Relaxed structures from a DFT study of these cases:
- tetrakis(tert-butoxo)hafnium adsorbed on a full inhibitor layer of butylphosphonic acid (bound by BuPO3H2 + OH* → PC4H10O3* + H2O; 3.3 per nm²) on amorphous HfO2 with 6.7 OH per nm²
- the reaction [C4H10O3P]H* + Hf(OtBu)4 → [C4H10O3P]Hf(OtBu)3* + tBuOH (Hf(OtBu)4 = tetrakis(tert-butoxo)hafnium) at a full inhibitor layer of butylphosphonic acid (bound by BuPO3H2 + OH* → PC4H10O3* + H2O; 3.3 per nm²) on amorphous HfO2 with 6.7 OH per nm²
- the reaction O-H* + Hf(OtBu)4 → O-Hf(OtBu)3* + tBuOH (Hf(OtBu)4 = tetrakis(tert-butoxo)hafnium) at a full inhibitor layer of butylphosphonic acid (bound by BuPO3H2 + OH* → PC4H10O3* + H2O; 3.3 per nm²) on amorphous HfO2 with 6.7 OH per nm²
- tetrakis(tert-butoxo)hafnium adsorbed on a full inhibitor layer of butylphosphonic acid (bound by BuPO3H2 + OH* → PC4H10O3* + H2O; 3.3 per nm²), less one molecule per cell, on amorphous HfO2 with 6.7 OH per nm²
- the reaction [C4H9O3P]H* + Hf(OtBu)4 → [C4H9O3P]Hf(OtBu)3* + tBuOH (Hf(OtBu)4 = tetrakis(tert-butoxo)hafnium) at a full inhibitor layer of butylphosphonic acid (bound by BuPO3H2 + OH* → PC4H10O3* + H2O; 3.3 per nm²), less one molecule per cell, on amorphous HfO2 with 6.7 OH per nm²
- the reaction O-H* + Hf(OtBu)4 → O-Hf(OtBu)3* + tBuOH (Hf(OtBu)4 = tetrakis(tert-butoxo)hafnium) at a full inhibitor layer of butylphosphonic acid (bound by BuPO3H2 + OH* → PC4H10O3* + H2O; 3.3 per nm²), less one molecule per cell, on amorphous HfO2 with 6.7 OH per nm²

They can include metastable forms and reference structures, such as a clean host or a free molecule. Learned potentials proposed many of the starting structures, and made any amorphous part.

A slab (C32H86Hf29O75P4), relaxed in r2SCAN+rVV10 with the first 49 atoms held:
226
Lattice="11.0452 0 0 -0.3012 10.8186 0 0 0 37.5" pbc="T T F"
H 3.936 6.808 6
O 4.147 7.473 6.655
H 0.503 1.544 7.021
H 2.618 3.776 7.005
O 1.034 0.885 7.479
O 1.971 3.436 7.627
H 6.892 8.544 7.691
O 1.544 9.102 7.87
O 9.528 8.735 8.066
Hf 3.057 7.979 8.209
H 4.377 10.627 8.22
O 2.018 6.307 8.3
O 4.565 9.685 8.312
O 6.901 8.257 8.61
Hf -0.088 9.996 8.559
O 10.165 4.413 8.75
Hf 2.333 1.742 8.914
O 4.261 1.958 8.916
Hf 1.026 4.792 8.981
H 6.879 6.044 8.958
O 9.872 0.572 9.287
O 6.962 5.309 9.578
O 7.571 2.533 9.751
Hf 8.725 8.243 9.782
O 1.72 0.124 9.932
Hf 5.617 9.168 10.042
O 1.548 3.061 10.13
Hf 8.717 4.309 10.109
O 3.958 7.954 10.117
Hf 5.618 2.347 10.356
O 9.403 6.454 10.39
O 10.53 9.066 10.431
O 5.564 0.263 10.567
Hf 8.797 1.012 10.78
O 7.66 9.826 10.836
O 0.983 5.385 10.872
O 5.046 4.194 10.951
O 6.887 7.56 10.973
O 9.74 2.813 11.216
Hf 6.206 5.764 11.69
O 1.466 8.172 11.661
Hf 0.733 10.249 11.7
Hf -0.152 6.857 11.828
Hf 0.517 3.438 11.92
O 7.726 4.499 11.956
O 4.279 2.079 12.061
O 6.846 1.814 12.203
Hf 3.387 7.977 12.179
O 5.192 9.052 12.168
O 9.941 0.153 12.268
O 0.981 1.45 12.31
O 4.204 6.095 12.371
O 10.357 5.021 12.649
O 2.815 10.145 12.573
Hf 5.155 0.305 12.67
Hf 7.395 8.703 12.729
Hf 4.016 4.007 12.763
O 9.408 8.077 12.759
O 2.132 3.759 13.185
O 6.746 6.88 13.399
O 6.686 10.457 13.5
Hf 7.443 3.094 13.651
O 0.439 9.874 13.691
O 0.373 6.873 13.938
Hf 10.82 1.053 13.96
O 5.617 4.073 13.97
O 8.875 1.752 14.225
O -0.002 3.113 14.209
O 3.09 8.038 14.236
O 8.21 4.861 14.505
O 4.398 0.268 14.56
Hf 10.216 5.063 14.686
Hf 10.176 8.548 14.718
Hf 2.255 10.081 14.714
O 7.971 8.749 14.791
O 1.628 1.11 15.028
O 3.253 5.09 15.044
H 4.747 6.984 14.967
Hf 7.937 0.147 15.135
O 6.58 1.806 15.147
Hf 1.861 3.314 15.267
Hf 7.41 6.656 15.317
Hf 1.933 6.81 15.407
O 9.668 10.521 15.41
O 5.32 6.573 15.632
O 3.773 2.722 15.723
O 9.497 6.811 15.707
O 0.886 5.09 15.794
O 0.957 8.618 15.795
Hf 4.95 4.487 16.065
Hf 4.992 1.17 16.316
O 9.6 3.912 16.515
H 10.123 0.826 16.745
O 6.893 5.131 16.688
O 3.249 10.136 16.682
O 6.3 10.548 16.68
H 7.555 4.437 16.825
H 6.291 9.619 16.97
O 0.789 2.801 17.09
O 7.277 7.884 17.186
O 9.675 1.491 17.324
O 5.752 2.865 17.344
O 2.609 6.977 17.333
P 10.348 2.947 17.409
H 9.487 6.663 17.395
O 4.068 4.97 17.848
H 1.315 0.805 17.936
H 0.827 9.867 17.919
H 5.379 2.959 18.229
P 3.035 10.488 18.186
O 4.16 0.958 18.31
P 3.437 6.254 18.404
O 9.22 6.722 18.358
P 7.913 7.577 18.522
C 1.287 10.703 18.461
H 9.003 9.666 18.677
H 8.102 4.309 18.801
H 8.013 2.576 19.039
O 4.51 7.197 18.961
H 4.001 8.494 19.005
C 10.023 3.389 19.114
H 6.649 10.312 19.084
O 3.531 9.429 19.177
H 10.5 4.355 19.306
H 1.541 5.155 19.267
H 5.988 6.888 19.259
C 8.516 3.485 19.385
C 8.395 9.073 19.371
O 6.982 6.78 19.476
C 2.336 5.755 19.722
H 10.5 2.643 19.76
H 0.049 0.058 19.93
C 7.224 9.895 19.915
C 0.836 10.733 19.919
H 1.876 6.665 20.124
H 9.058 8.751 20.179
H 8.701 0.841 20.265
H 1.691 1.97 20.256
H 3.47 4.052 20.41
H 1.025 9.757 20.381
H 6.241 4.612 20.496
H 6.544 9.244 20.473
C 7.986 0.219 20.816
C 1.785 1.003 20.766
H 6.188 2.87 20.78
C 8.183 3.731 20.85
C 3.059 4.981 20.823
H 2.861 0.813 20.853
H 7.124 0.86 21.023
C 6.679 3.801 21.081
H 8.647 4.67 21.163
H 3.91 5.57 21.177
H 8.627 2.944 21.472
H 5.053 7.387 21.547
H 10.544 6.305 21.551
H 1.363 3.981 21.7
H 3.865 9.569 21.694
H 8.904 6.93 21.806
H 10.307 8.016 21.937
C 2.159 4.67 22.01
H 9.241 10.049 21.985
C 1.153 1.064 22.148
H 0.09 1.316 22.079
H 6.435 3.977 22.132
C 9.944 7.005 22.136
C 8.302 10.585 22.133
H 1.665 5.59 22.336
H 6.482 7.965 22.41
C 5.488 7.53 22.538
H 5.253 10.313 22.504
H 1.229 0.096 22.654
C 4.327 9.754 22.665
H 7.625 9.919 22.675
H 8.819 0.618 22.783
H 1.63 1.809 22.783
H 3.491 3.186 22.883
H 5.599 6.554 23.016
C 2.942 4.087 23.177
H 3.653 10.371 23.266
H 10.396 4.588 23.369
C 4.596 8.434 23.381
H 3.671 4.816 23.541
H 8.7 5.027 23.637
C 10.069 6.709 23.628
O 3.351 7.768 23.564
C 9.729 5.251 23.925
H 2.288 3.823 24.012
O 0.369 6.935 24.007
H 8.124 7.501 24.178
H 9.444 8.685 24.239
C 9.175 7.645 24.436
H 6.184 9.202 24.66
H 0.109 0.606 24.834
H 2.579 1.145 24.795
C 5.227 8.681 24.75
Hf 1.9 7.725 24.857
H 9.847 5.05 24.991
H 5.394 7.733 25.268
H 4.565 9.301 25.363
O 1.527 9.518 25.433
H 9.299 7.451 25.504
C 0.188 0.366 25.896
C 2.636 0.905 25.857
H 3.64 0.533 26.074
H 3.75 4.411 26.088
H 10.189 10.421 26.135
H 1.22 4.319 26.151
C 1.288 10.673 26.217
H 2.478 1.823 26.428
O 2.408 6.667 26.379
H 11.006 1.266 26.472
C 3.752 4.833 27.094
C 1.244 4.735 27.161
H 4.62 5.486 27.195
H 0.332 5.316 27.313
C 2.471 5.627 27.334
C 1.399 10.285 27.687
H 3.846 4.017 27.814
H 1.253 3.911 27.878
H 0.653 9.527 27.935
H 2.389 9.872 27.893
H 1.542 0.332 28.334
C 2.482 6.263 28.721
H 3.347 6.921 28.823
H 1.578 6.857 28.868
H 2.53 5.501 29.501

A slab (C32H86Hf29O75P4), relaxed in r2SCAN+rVV10 with the first 49 atoms held:
226
Lattice="11.0452 0 0 -0.3012 10.8186 0 0 0 37.5" pbc="T T F"
H 3.936 6.808 6
O 4.147 7.473 6.655
H 0.503 1.544 7.021
H 2.618 3.776 7.005
O 1.034 0.885 7.479
O 1.971 3.436 7.627
H 6.892 8.544 7.691
O 1.544 9.102 7.87
O 9.528 8.735 8.066
Hf 3.057 7.979 8.209
H 4.377 10.627 8.22
O 2.018 6.307 8.3
O 4.565 9.685 8.312
O 6.901 8.257 8.61
Hf -0.088 9.996 8.559
O 10.165 4.413 8.75
Hf 2.333 1.742 8.914
O 4.261 1.958 8.916
Hf 1.026 4.792 8.981
H 6.879 6.044 8.958
O 9.872 0.572 9.287
O 6.962 5.309 9.578
O 7.571 2.533 9.751
Hf 8.725 8.243 9.782
O 1.72 0.124 9.932
Hf 5.617 9.168 10.042
O 1.548 3.061 10.13
Hf 8.717 4.309 10.109
O 3.958 7.954 10.117
Hf 5.618 2.347 10.356
O 9.403 6.454 10.39
O 10.53 9.066 10.431
O 5.564 0.263 10.567
Hf 8.797 1.012 10.78
O 7.66 9.826 10.836
O 0.983 5.385 10.872
O 5.046 4.194 10.951
O 6.887 7.56 10.973
O 9.74 2.813 11.216
Hf 6.206 5.764 11.69
O 1.466 8.172 11.661
Hf 0.733 10.249 11.7
Hf -0.152 6.857 11.828
Hf 0.517 3.438 11.92
O 7.726 4.499 11.956
O 4.279 2.079 12.061
O 6.846 1.814 12.203
Hf 3.387 7.977 12.179
O 5.192 9.052 12.168
O 9.936 0.153 12.271
O 0.977 1.449 12.307
O 4.204 6.096 12.368
O 2.814 10.145 12.572
Hf 5.158 0.306 12.67
O 10.357 5.024 12.651
Hf 7.396 8.703 12.729
Hf 4.016 4.009 12.761
O 9.409 8.077 12.762
O 2.133 3.757 13.179
O 6.751 6.88 13.399
O 6.688 10.457 13.499
Hf 7.445 3.095 13.649
O 0.437 9.873 13.691
O 0.374 6.874 13.945
Hf 10.819 1.052 13.961
O 5.622 4.081 13.96
O 8.875 1.752 14.229
O -0.004 3.113 14.205
O 3.087 8.035 14.238
O 8.21 4.86 14.509
O 4.403 0.261 14.559
Hf 10.216 5.065 14.688
Hf 10.176 8.551 14.721
Hf 2.256 10.08 14.71
O 7.971 8.75 14.793
H 4.751 6.977 14.948
O 1.635 1.11 15.015
O 3.256 5.095 15.033
Hf 7.937 0.148 15.135
O 6.575 1.806 15.138
Hf 1.866 3.31 15.254
Hf 7.412 6.658 15.318
Hf 1.93 6.807 15.413
O 9.667 10.525 15.416
O 5.319 6.576 15.623
O 3.782 2.724 15.705
O 9.496 6.813 15.711
O 0.89 5.083 15.786
O 0.96 8.621 15.797
Hf 4.957 4.489 16.05
Hf 4.991 1.173 16.311
O 9.607 3.92 16.528
O 6.891 5.139 16.695
O 3.239 10.15 16.68
O 6.299 10.554 16.683
H 10.116 0.838 16.777
H 7.547 4.444 16.854
H 6.29 9.623 16.967
O 0.798 2.788 17.066
O 7.261 7.886 17.186
O 5.763 2.866 17.335
O 9.674 1.508 17.352
P 10.365 2.955 17.413
H 9.476 6.686 17.419
O 2.537 6.936 17.378
O 4.063 4.966 17.819
H 0.817 9.915 17.87
H 1.316 0.844 18.027
H 5.394 2.962 18.22
P 3.031 10.501 18.184
O 4.144 0.978 18.305
P 3.419 6.226 18.411
O 9.208 6.761 18.379
P 7.873 7.575 18.532
C 1.282 10.702 18.478
H 8.861 9.71 18.734
O 4.486 7.193 18.936
H 8.223 4.409 18.985
H 3.992 8.494 18.967
C 10.132 3.42 19.123
H 6.429 10.146 19.13
H 8.096 2.676 19.21
H 5.95 6.859 19.243
O 3.562 9.443 19.157
H 10.646 4.375 19.27
H 1.625 5.017 19.351
C 8.283 9.072 19.413
C 8.659 3.562 19.518
O 6.945 6.737 19.454
H 10.639 2.671 19.744
C 2.42 5.636 19.777
C 0.821 10.612 19.932
C 7.062 9.817 19.957
H -0.259 10.808 19.951
H 8.414 0.852 20.206
H 3.709 3.973 20.208
H 8.957 8.774 20.222
H 1.951 6.496 20.265
H 0.956 9.586 20.292
H 1.822 1.763 20.451
H 6.457 9.132 20.562
C 3.281 4.825 20.748
C 7.752 0.211 20.797
C 1.819 0.756 20.886
H 2.871 0.468 20.988
H 6.851 0.799 20.993
C 8.502 3.786 21.018
H 6.587 4.788 20.95
H 4.129 5.437 21.076
H 6.468 3.04 21.168
H 9.058 4.687 21.3
H 3.769 8.239 21.275
C 7.046 3.928 21.44
H 8.971 2.955 21.56
H 1.669 3.725 21.672
H -0.104 6.557 21.897
H 9.301 7.228 21.883
C 2.549 4.303 21.979
H 9.071 10.154 21.963
H 10.705 8.305 22.071
C 8.119 10.666 22.115
H 0.119 1.141 22.176
C 3.237 8.169 22.223
H 2.392 8.862 22.197
C 1.146 0.775 22.252
H 3.807 2.562 22.26
H 2.843 7.157 22.335
C 10.295 7.325 22.328
H 5.077 10.185 22.413
H 6.954 4.062 22.52
H 5.983 7.726 22.504
H 2.167 5.142 22.574
H 8.623 0.735 22.718
H 7.481 10.005 22.705
H 0.801 10.588 22.684
C 3.479 3.44 22.823
H 1.676 1.414 22.959
H 4.375 4 23.102
H 5.045 6.523 23.401
C 5.367 7.567 23.393
C 4.151 8.49 23.396
C 4.571 9.956 23.353
H 3.689 10.595 23.432
H 3.005 3.098 23.744
H 10.294 5.001 23.763
H 8.651 5.667 23.81
C 10.22 7.161 23.843
H 8.344 8.223 24.092
C 9.667 5.783 24.195
H 9.788 9.24 24.248
H 5.241 10.19 24.183
H 5.973 7.745 24.284
O 0.489 7.266 24.363
C 9.367 8.257 24.471
O 3.437 8.268 24.601
H 1.528 4.552 25.005
H 4.007 5.11 25.268
H 9.647 5.652 25.278
H 2.646 0.676 25.475
Hf 1.857 7.817 25.6
H 9.341 8.135 25.556
H 1.753 3.118 26.023
C 1.533 4.186 26.035
H 0.214 0.7 26.065
H 4.26 3.71 26.324
C 3.965 4.762 26.303
H 0.533 4.329 26.449
C 2.909 0.513 26.524
O 1.296 9.338 26.639
H 3.521 10.733 26.556
O 2.241 6.339 26.79
C 2.558 4.958 26.861
H 4.683 5.34 26.887
H 3.113 1.48 26.987
C 0.468 0.559 27.118
C 1.475 10.606 27.245
H 10.705 0.004 27.597
H 0.546 1.54 27.591
C 2.496 4.532 28.324
H 2.736 3.472 28.431
H 1.495 4.704 28.723
C 1.831 10.385 28.713
H 2.753 9.807 28.792
H 3.207 5.111 28.914
H 2.273 0.518 29.228
H 1.034 9.833 29.212

A slab (C32H86Hf29O75P4), relaxed in r2SCAN+rVV10 with the first 49 atoms held:
226
Lattice="11.0452 0 0 -0.3012 10.8186 0 0 0 37.5" pbc="T T F"
H 3.936 6.808 6
O 4.147 7.473 6.655
H 0.503 1.544 7.021
H 2.618 3.776 7.005
O 1.034 0.885 7.479
O 1.971 3.436 7.627
H 6.892 8.544 7.691
O 1.544 9.102 7.87
O 9.528 8.735 8.066
Hf 3.057 7.979 8.209
H 4.377 10.627 8.22
O 2.018 6.307 8.3
O 4.565 9.685 8.312
O 6.901 8.257 8.61
Hf -0.088 9.996 8.559
O 10.165 4.413 8.75
Hf 2.333 1.742 8.914
O 4.261 1.958 8.916
Hf 1.026 4.792 8.981
H 6.879 6.044 8.958
O 9.872 0.572 9.287
O 6.962 5.309 9.578
O 7.571 2.533 9.751
Hf 8.725 8.243 9.782
O 1.72 0.124 9.932
Hf 5.617 9.168 10.042
O 1.548 3.061 10.13
Hf 8.717 4.309 10.109
O 3.958 7.954 10.117
Hf 5.618 2.347 10.356
O 9.403 6.454 10.39
O 10.53 9.066 10.431
O 5.564 0.263 10.567
Hf 8.797 1.012 10.78
O 7.66 9.826 10.836
O 0.983 5.385 10.872
O 5.046 4.194 10.951
O 6.887 7.56 10.973
O 9.74 2.813 11.216
Hf 6.206 5.764 11.69
O 1.466 8.172 11.661
Hf 0.733 10.249 11.7
Hf -0.152 6.857 11.828
Hf 0.517 3.438 11.92
O 7.726 4.499 11.956
O 4.279 2.079 12.061
O 6.846 1.814 12.203
Hf 3.387 7.977 12.179
O 5.192 9.052 12.168
O 9.941 0.153 12.268
O 0.979 1.45 12.309
O 4.204 6.095 12.371
O 10.357 5.022 12.65
O 2.816 10.146 12.572
Hf 5.155 0.305 12.67
Hf 7.394 8.703 12.729
Hf 4.016 4.007 12.763
O 9.408 8.078 12.758
O 2.132 3.758 13.185
O 6.747 6.88 13.399
O 6.686 10.457 13.5
Hf 7.443 3.094 13.651
O 0.44 9.874 13.691
O 0.373 6.874 13.939
Hf 10.82 1.052 13.96
O 5.617 4.075 13.969
O 8.875 1.751 14.224
O -0.003 3.113 14.209
O 3.09 8.039 14.236
O 8.21 4.86 14.507
O 4.398 0.268 14.56
Hf 10.216 5.063 14.686
Hf 10.176 8.549 14.718
Hf 2.255 10.082 14.715
O 7.97 8.749 14.791
O 1.628 1.11 15.028
O 3.253 5.092 15.041
H 4.747 6.987 14.969
Hf 7.938 0.147 15.135
O 6.579 1.805 15.144
Hf 1.861 3.313 15.266
Hf 7.411 6.657 15.318
Hf 1.933 6.81 15.405
O 9.668 10.521 15.409
O 5.32 6.575 15.633
O 3.774 2.723 15.721
O 9.496 6.811 15.707
O 0.887 5.089 15.793
O 0.956 8.619 15.795
Hf 4.95 4.489 16.064
Hf 4.992 1.171 16.315
O 9.602 3.914 16.518
O 6.892 5.133 16.689
O 3.248 10.138 16.683
O 6.298 10.548 16.678
H 10.125 0.828 16.752
H 7.551 4.437 16.83
H 6.288 9.619 16.97
O 0.79 2.801 17.09
O 7.279 7.886 17.188
O 9.675 1.494 17.327
O 5.753 2.868 17.342
O 2.61 6.977 17.331
P 10.349 2.949 17.412
H 9.487 6.661 17.398
O 4.063 4.968 17.848
H 0.832 9.864 17.938
H 1.319 0.803 17.951
H 5.383 2.961 18.227
P 3.043 10.488 18.189
O 4.166 0.959 18.309
P 3.431 6.252 18.405
O 9.22 6.722 18.36
P 7.914 7.579 18.525
C 1.296 10.702 18.475
H 9.012 9.662 18.684
H 8.109 4.316 18.809
H 8.017 2.583 19.046
O 4.504 7.193 18.964
H 4.007 8.484 19.006
C 10.028 3.391 19.118
H 6.653 10.309 19.082
O 3.55 9.43 19.175
H 10.509 4.355 19.31
H 1.541 5.138 19.257
H 5.989 6.886 19.261
C 8.522 3.49 19.392
C 8.398 9.072 19.375
O 6.981 6.781 19.478
C 2.322 5.755 19.715
H 10.505 2.643 19.762
C 7.229 9.899 19.915
C 0.86 10.734 19.937
H 0.073 0.048 19.961
H 1.843 6.664 20.097
H 9.057 8.747 20.186
H 8.708 0.845 20.252
H 1.691 1.978 20.262
H 3.473 4.082 20.449
H 1.066 9.762 20.402
H 6.25 4.617 20.505
H 6.549 9.252 20.478
C 7.992 0.229 20.807
H 2.89 0.841 20.835
C 1.81 1.013 20.771
H 6.197 2.876 20.797
C 3.035 5.007 20.84
C 8.192 3.736 20.858
H 7.131 0.871 21.008
C 6.689 3.808 21.092
H 8.658 4.675 21.17
H 3.866 5.617 21.206
H 8.637 2.949 21.479
H 5.018 7.443 21.534
H 10.501 6.331 21.568
H 1.342 3.98 21.693
H 3.897 9.668 21.679
H 8.855 6.931 21.84
C 2.113 4.694 22.01
H 10.243 8.037 21.962
H 9.251 10.075 21.986
H 0.14 1.305 22.121
H 6.448 3.989 22.143
C 8.307 10.605 22.128
C 1.207 1.066 22.166
C 9.896 7.021 22.161
H 1.588 5.607 22.307
H 6.449 7.981 22.421
C 5.442 7.572 22.531
H 5.291 10.36 22.526
H 1.308 0.1 22.67
C 4.346 9.829 22.661
H 7.633 9.936 22.671
H 8.815 0.642 22.774
H 1.688 1.817 22.791
H 3.462 3.266 22.945
H 5.52 6.591 23.006
C 2.879 4.153 23.209
H 3.679 10.459 23.256
H 10.411 4.615 23.382
C 4.561 8.492 23.365
O 3.291 7.864 23.517
H 3.576 4.91 23.58
H 8.709 5.012 23.678
C 10.041 6.725 23.652
C 9.738 5.26 23.95
H 2.208 3.884 24.029
O 0.338 6.982 24.018
H 8.082 7.468 24.218
H 9.371 8.687 24.263
C 9.131 7.64 24.466
H 6.145 9.192 24.685
H 0.115 0.673 24.783
Hf 1.875 7.785 24.847
C 5.17 8.704 24.75
H 2.596 1.19 24.874
H 9.878 5.059 25.014
H 5.294 7.745 25.26
H 4.517 9.339 25.357
O 1.489 9.567 25.448
H 9.27 7.453 25.534
C 0.141 0.424 25.845
C 2.592 0.943 25.937
H 3.747 4.436 26.031
H 10.127 10.483 26.043
H 3.58 0.563 26.207
C 1.219 10.716 26.23
H 1.244 4.374 26.304
O 2.444 6.723 26.343
H 10.939 1.321 26.418
H 2.408 1.859 26.504
C 3.843 4.911 27.008
H 4.717 5.566 26.991
C 1.352 4.825 27.293
C 2.589 5.72 27.327
H 0.457 5.413 27.504
C 1.25 10.311 27.701
H 4.007 4.134 27.758
H 0.485 9.557 27.898
H 1.424 4.027 28.035
H 2.224 9.887 27.953
H 1.366 0.352 28.348
C 2.721 6.407 28.683
H 3.593 7.063 28.687
H 1.835 7.012 28.885
H 2.833 5.673 29.484

A slab (C32H86Hf29O75P4), relaxed in r2SCAN+rVV10 with the first 49 atoms held:
226
Lattice="11.0452 0 0 -0.3012 10.8186 0 0 0 37.5" pbc="T T F"
H 3.936 6.808 6
O 4.147 7.473 6.655
H 0.503 1.544 7.021
H 2.618 3.776 7.005
O 1.034 0.885 7.479
O 1.971 3.436 7.627
H 6.892 8.544 7.691
O 1.544 9.102 7.87
O 9.528 8.735 8.066
Hf 3.057 7.979 8.209
H 4.377 10.627 8.22
O 2.018 6.307 8.3
O 4.565 9.685 8.312
O 6.901 8.257 8.61
Hf -0.088 9.996 8.559
O 10.165 4.413 8.75
Hf 2.333 1.742 8.914
O 4.261 1.958 8.916
Hf 1.026 4.792 8.981
H 6.879 6.044 8.958
O 9.872 0.572 9.287
O 6.962 5.309 9.578
O 7.571 2.533 9.751
Hf 8.725 8.243 9.782
O 1.72 0.124 9.932
Hf 5.617 9.168 10.042
O 1.548 3.061 10.13
Hf 8.717 4.309 10.109
O 3.958 7.954 10.117
Hf 5.618 2.347 10.356
O 9.403 6.454 10.39
O 10.53 9.066 10.431
O 5.564 0.263 10.567
Hf 8.797 1.012 10.78
O 7.66 9.826 10.836
O 0.983 5.385 10.872
O 5.046 4.194 10.951
O 6.887 7.56 10.973
O 9.74 2.813 11.216
Hf 6.206 5.764 11.69
O 1.466 8.172 11.661
Hf 0.733 10.249 11.7
Hf -0.152 6.857 11.828
Hf 0.517 3.438 11.92
O 7.726 4.499 11.956
O 4.279 2.079 12.061
O 6.846 1.814 12.203
Hf 3.387 7.977 12.179
O 5.192 9.052 12.168
O 9.952 0.156 12.253
O 0.994 1.451 12.303
O 4.204 6.097 12.36
O 10.346 5.03 12.628
O 2.816 10.141 12.559
Hf 5.168 0.305 12.662
Hf 4.023 4.004 12.746
O 9.398 8.09 12.79
Hf 7.384 8.67 12.766
O 2.135 3.8 13.182
O 6.784 6.852 13.433
O 6.688 10.445 13.516
Hf 7.431 3.1 13.655
O 0.432 9.871 13.688
Hf 10.804 1.044 13.938
O 0.407 6.864 13.92
O 5.606 4.11 13.957
O -0.016 3.101 14.148
O 8.858 1.741 14.221
O 3.085 8.047 14.246
O 4.375 0.313 14.525
O 8.216 4.852 14.486
Hf 10.209 5.067 14.655
Hf 10.164 8.547 14.741
Hf 2.255 10.078 14.683
O 7.924 8.735 14.898
O 1.622 1.116 15
H 4.822 7.079 15.039
O 6.553 1.849 15.143
O 3.251 5.174 15.082
Hf 7.904 0.162 15.154
Hf 1.835 3.301 15.215
Hf 7.474 6.616 15.402
Hf 1.902 6.796 15.393
O 9.651 10.518 15.4
O 9.525 6.8 15.624
O 3.75 2.787 15.674
O 5.381 6.634 15.693
O 0.87 5.043 15.764
O 0.959 8.62 15.792
Hf 4.94 4.537 16.055
Hf 4.928 1.206 16.288
O 9.574 3.86 16.448
O 6.898 5 16.605
O 3.25 10.164 16.629
O 6.216 10.632 16.646
H 10.049 0.753 16.658
H 7.556 4.302 16.726
O 0.744 2.73 17.029
H 5.968 9.767 17.048
O 9.608 1.437 17.241
P 10.302 2.877 17.331
O 5.642 2.884 17.367
O 2.309 6.763 17.447
H 0.781 9.813 17.648
H 1.207 0.755 17.671
O 7.604 7.341 17.7
O 4.265 5.211 17.887
O 5.523 8.582 18.096
P 2.925 10.502 18.129
H 5.223 2.972 18.23
H 8.329 9.934 18.188
C 1.157 10.667 18.226
O 4.008 1.005 18.268
P 3.076 5.951 18.479
H 7.869 2.983 18.61
H 1.771 3.982 18.602
H 4.743 8.957 18.64
H 8.327 4.663 18.679
P 6.88 8.132 18.754
H 6.642 0.379 19
C 9.963 3.308 19.032
H 10.421 6.394 19.037
O 3.411 9.446 19.107
C 7.833 9.632 19.114
C 8.491 3.695 19.165
H 10.262 8.143 19.166
H 10.62 4.13 19.312
C 2.166 4.686 19.337
H 3.366 7.896 19.402
H 0.755 7.377 19.55
O 3.493 6.928 19.631
C 10.718 7.268 19.628
C 0.581 10.669 19.628
H 10.532 10.728 19.553
H 10.212 2.452 19.667
C 7.064 10.807 19.72
H 1.323 5.153 19.84
H 8.625 9.321 19.802
H 8.081 0.8 19.902
H 3.399 3.013 19.945
H 1.268 1.927 20.007
H 6.237 4.896 19.995
H 5.965 3.156 20.095
O 6.576 7.464 20.113
H 0.813 9.715 20.099
H 8.542 6.626 20.279
C 3.097 3.981 20.354
C 1.383 0.969 20.523
H 4.016 4.554 20.491
C 7.972 3.754 20.591
C 6.474 3.996 20.571
H 2.458 0.842 20.69
H 5.582 9.704 20.834
H 5.189 1.215 21.047
C 6.353 10.459 21.017
H 8.21 2.813 21.102
O 8.841 7.023 21.109
C 10.3 7.127 21.085
H 8.47 4.538 21.167
H 10.598 4.981 21.222
H 3.101 9.179 21.522
H 10.147 9.231 21.528
H 1.452 3.386 21.61
H 6.065 4.116 21.573
C 6.002 0.841 21.674
H 10.606 1.087 21.683
C 2.454 3.803 21.723
C -0.164 5.897 21.739
H 0.918 5.979 21.737
H 7.092 10.03 21.713
C 0.636 0.966 21.846
H 6.716 1.652 21.815
H 3.159 6.708 21.947
C 10.65 8.343 21.907
H 0.681 8.499 21.866
H 2.317 4.784 22.172
H 3.384 1.932 22.332
Hf 6.89 7.524 22.266
H 0.782 0.013 22.353
H 0.96 1.745 22.534
C 3.134 9.349 22.6
H 5.589 0.595 22.652
C 3.292 2.965 22.671
H 4.3 3.375 22.734
H 10.548 5.83 22.773
H 3.663 10.284 22.784
O 5.163 8.108 22.861
H 10.346 8.196 22.942
C 3.151 6.877 23.025
H 2.118 9.468 22.98
O 6.988 5.794 23.115
H 8.5 0.431 23.155
H 7.491 3.208 23.341
C 3.828 8.204 23.327
H 2.12 6.87 23.389
H 3.697 6.064 23.51
O 7.962 8.613 23.451
H 9.794 10.548 23.475
H 2.869 2.953 23.679
C 8.835 10.8 23.92
H 5.855 3.493 23.964
H 9.329 4.657 23.954
C 6.917 3.632 24.166
C 7.257 5.108 24.337
H 6.177 10.332 24.395
C 8.18 9.553 24.501
H 9.05 6.285 24.606
H 9.305 0.726 24.702
C 8.741 5.241 24.665
C 3.795 8.47 24.831
H 7.166 3.08 25.076
H 10.05 8.619 25.085
H 4.198 9.454 25.065
C 6.854 9.921 25.144
H 5.343 5.621 25.184
H 2.761 8.435 25.184
C 6.4 5.722 25.438
H 4.367 7.716 25.371
H 6.629 6.784 25.544
C 9.104 8.919 25.54
H 6.384 9.041 25.583
H 8.952 4.867 25.67
H 7.003 10.665 25.93
H 8.637 8.039 25.983
H 9.32 9.632 26.339
H 6.576 5.227 26.396
